Relaxed crystal structures

Na2CdO2 (P212121), relaxed in r2SCAN:
{"group": "P2_12_12_1", "cell": {"a": 5.696, "b": 5.896, "c": 8.418}, "sites": [["Cd", "4a", -0.0287, 0.7085, 0.1123], ["O", "4a", 0.2167, -0.0615, 0.2622], ["O", "4a", 0.2631, 0.5222, -0.0017], ["Na", "4a", 0.5918, 0.0803, 0.2454], ["Na", "4a", 0.1178, 0.1664, 1.0368]]}

Na2CdO2 (Pnma), relaxed in r2SCAN:
{"group": "Pnma", "cell": {"a": 6.069, "b": 8.026, "c": 5.928}, "sites": [["O", "4b", 0, 0, 0.5], ["O", "4c", 0.061, 0.25, 1.0314], ["Cd", "4c", 0.4151, 0.25, 0.1286], ["Na", "8d", 0.3398, 0.0625, 0.6587]]}
